Relaxed structures from a DFT study of GaP (F-43m); in tension along [111]

They can include metastable forms, forms that only their symmetry keeps from distorting, and reference structures, such as a clean host or a free molecule. Many lattices were held, and may come from another functional.

The crystal (GaP), relaxed in r2SCAN with its tensile strain held at 1% and its other strains free:
{"group": "R3m", "cell": {"a": 3.849, "c": 9.538}, "sites": [["Ga", "3a", 0, 0, 0.0005], ["P", "3a", 0, 0, 0.2495]]}

The crystal (GaP), relaxed in r2SCAN with its tensile strain held at 2.5% and its other strains free:
{"group": "R3m", "cell": {"a": 3.84, "c": 9.68}, "sites": [["Ga", "3a", 0, 0, 0.9989], ["P", "3a", 0, 0, 0.7511]]}

The crystal (GaP), relaxed in r2SCAN with its tensile strain held at 5% and its other strains free:
{"group": "R3m", "cell": {"a": 3.827, "c": 9.916}, "sites": [["Ga", "3a", 0, 0, 0.9981], ["P", "3a", 0, 0, 0.7519]]}

The crystal (GaP), relaxed in r2SCAN with its tensile strain held at 7.5% and its other strains free:
{"group": "R3m", "cell": {"a": 3.816, "c": 10.152}, "sites": [["Ga", "3a", 0, 0, 0.9977], ["P", "3a", 0, 0, 0.7523]]}

The crystal (GaP), relaxed in r2SCAN with its tensile strain held at 10% and its other strains free:
{"group": "R3m", "cell": {"a": 3.809, "c": 10.388}, "sites": [["Ga", "3a", 0, 0, 0.0022], ["P", "3a", 0, 0, 0.2478]]}

The crystal (GaP), relaxed in r2SCAN with its tensile strain held at 12.5% and its other strains free:
{"group": "R3m", "cell": {"a": 3.805, "c": 10.624}, "sites": [["Ga", "3a", 0, 0, 0.0016], ["P", "3a", 0, 0, 0.2484]]}

The crystal (GaP), relaxed in r2SCAN with its tensile strain held at 17.5% and its other strains free:
{"group": "R3m", "cell": {"a": 3.804, "c": 11.096}, "sites": [["Ga", "3a", 0, 0, 0.0016], ["P", "3a", 0, 0, 0.7484]]}

The crystal (GaP), relaxed in r2SCAN with its tensile strain held at 15% and its other strains free:
{"group": "R3m", "cell": {"a": 3.803, "c": 10.86}, "sites": [["Ga", "3a", 0, 0, 0.0002], ["P", "3a", 0, 0, 0.2498]]}

The crystal (GaP), relaxed in PBEsol with its tensile strain held at 1% and its other strains free:
{"group": "R3m", "cell": {"a": 3.841, "c": 9.518}, "sites": [["Ga", "3a", 0, 0, 0.0005], ["P", "3a", 0, 0, 0.2495]]}

The crystal (GaP), relaxed in PBEsol with its tensile strain held at 2.5% and its other strains free:
{"group": "R3m", "cell": {"a": 3.831, "c": 9.66}, "sites": [["Ga", "3a", 0, 0, 0.0012], ["P", "3a", 0, 0, 0.2488]]}

The crystal (GaP), relaxed in PBEsol with its tensile strain held at 5% and its other strains free:
{"group": "R3m", "cell": {"a": 3.817, "c": 9.895}, "sites": [["Ga", "3a", 0, 0, 0.0021], ["P", "3a", 0, 0, 0.2479]]}

The crystal (GaP), relaxed in PBEsol with its tensile strain held at 7.5% and its other strains free:
{"group": "R3m", "cell": {"a": 3.806, "c": 10.131}, "sites": [["Ga", "3a", 0, 0, 0.9974], ["P", "3a", 0, 0, 0.7526]]}

The crystal (GaP), relaxed in PBEsol with its tensile strain held at 10% and its other strains free:
{"group": "R3m", "cell": {"a": 3.797, "c": 10.366}, "sites": [["Ga", "3a", 0, 0, 0.0027], ["P", "3a", 0, 0, 0.2473]]}

The crystal (GaP), relaxed in PBEsol with its tensile strain held at 12.5% and its other strains free:
{"group": "R3m", "cell": {"a": 3.792, "c": 10.602}, "sites": [["Ga", "3a", 0, 0, 0.9978], ["P", "3a", 0, 0, 0.7522]]}

The crystal (GaP), relaxed in PBEsol with its tensile strain held at 15% and its other strains free:
{"group": "R3m", "cell": {"a": 3.79, "c": 10.838}, "sites": [["Ga", "3a", 0, 0, 0.0013], ["P", "3a", 0, 0, 0.2487]]}

The crystal (GaP), relaxed in PBEsol with its tensile strain held at 17.5% and its other strains free:
{"group": "R3m", "cell": {"a": 3.791, "c": 11.073}, "sites": [["Ga", "3a", 0, 0, 0.0004], ["P", "3a", 0, 0, 0.7496]]}

The crystal (GaP), relaxed in PBEsol with its tensile strain held at 20% and its other strains free:
{"group": "R3m", "cell": {"a": 3.796, "c": 11.309}, "sites": [["Ga", "3a", 0, 0, 0.003], ["P", "3a", 0, 0, 0.747]]}

The crystal (GaP), relaxed in PBEsol with its tensile strain held at 16% and its other strains free:
{"group": "R3m", "cell": {"a": 3.79, "c": 10.932}, "sites": [["Ga", "3a", 0, 0, 0.0006], ["P", "3a", 0, 0, 0.2494]]}

The crystal (GaP), relaxed in RPBE with its tensile strain held at 1% and its other strains free:
{"group": "R3m", "cell": {"a": 3.922, "c": 9.718}, "sites": [["Ga", "3a", 0, 0, 0.9996], ["P", "3a", 0, 0, 0.7504]]}

The crystal (GaP), relaxed in RPBE with its tensile strain held at 2.5% and its other strains free:
{"group": "R3m", "cell": {"a": 3.914, "c": 9.863}, "sites": [["Ga", "3a", 0, 0, 0.999], ["P", "3a", 0, 0, 0.751]]}

The crystal (GaP), relaxed in RPBE with its tensile strain held at 5% and its other strains free:
{"group": "R3m", "cell": {"a": 3.903, "c": 10.103}, "sites": [["Ga", "3a", 0, 0, 0.0016], ["P", "3a", 0, 0, 0.2484]]}

The crystal (GaP), relaxed in RPBE with its tensile strain held at 7.5% and its other strains free:
{"group": "R3m", "cell": {"a": 3.892, "c": 10.344}, "sites": [["Ga", "3a", 0, 0, 0.0019], ["P", "3a", 0, 0, 0.2481]]}

The crystal (GaP), relaxed in RPBE with its tensile strain held at 10% and its other strains free:
{"group": "R3m", "cell": {"a": 3.888, "c": 10.584}, "sites": [["Ga", "3a", 0, 0, 0.0016], ["P", "3a", 0, 0, 0.2484]]}

The crystal (GaP), relaxed in RPBE with its tensile strain held at 12.5% and its other strains free:
{"group": "R3m", "cell": {"a": 3.883, "c": 10.825}, "sites": [["Ga", "3a", 0, 0, 0.9992], ["P", "3a", 0, 0, 0.7508]]}

The crystal (GaP), relaxed in RPBE with its tensile strain held at 15% and its other strains free:
{"group": "R3m", "cell": {"a": 3.882, "c": 11.065}, "sites": [["Ga", "3a", 0, 0, 0.0008], ["P", "3a", 0, 0, 0.7492]]}

The crystal (GaP), relaxed in RPBE with its tensile strain held at 17.5% and its other strains free:
{"group": "R3m", "cell": {"a": 3.884, "c": 11.306}, "sites": [["Ga", "3a", 0, 0, 0.0031], ["P", "3a", 0, 0, 0.7469]]}

The crystal (GaP), relaxed in RPBE with its tensile strain held at 16.25% and its other strains free:
{"group": "R3m", "cell": {"a": 3.883, "c": 11.186}, "sites": [["Ga", "3a", 0, 0, 0.0019], ["P", "3a", 0, 0, 0.7481]]}

The crystal (GaP), relaxed in RPBE with its tensile strain held at 14.19% and its other strains free:
{"group": "R3m", "cell": {"a": 3.883, "c": 10.987}, "sites": [["Ga", "3a", 0, 0, 0.9997], ["P", "3a", 0, 0, 0.2503]]}
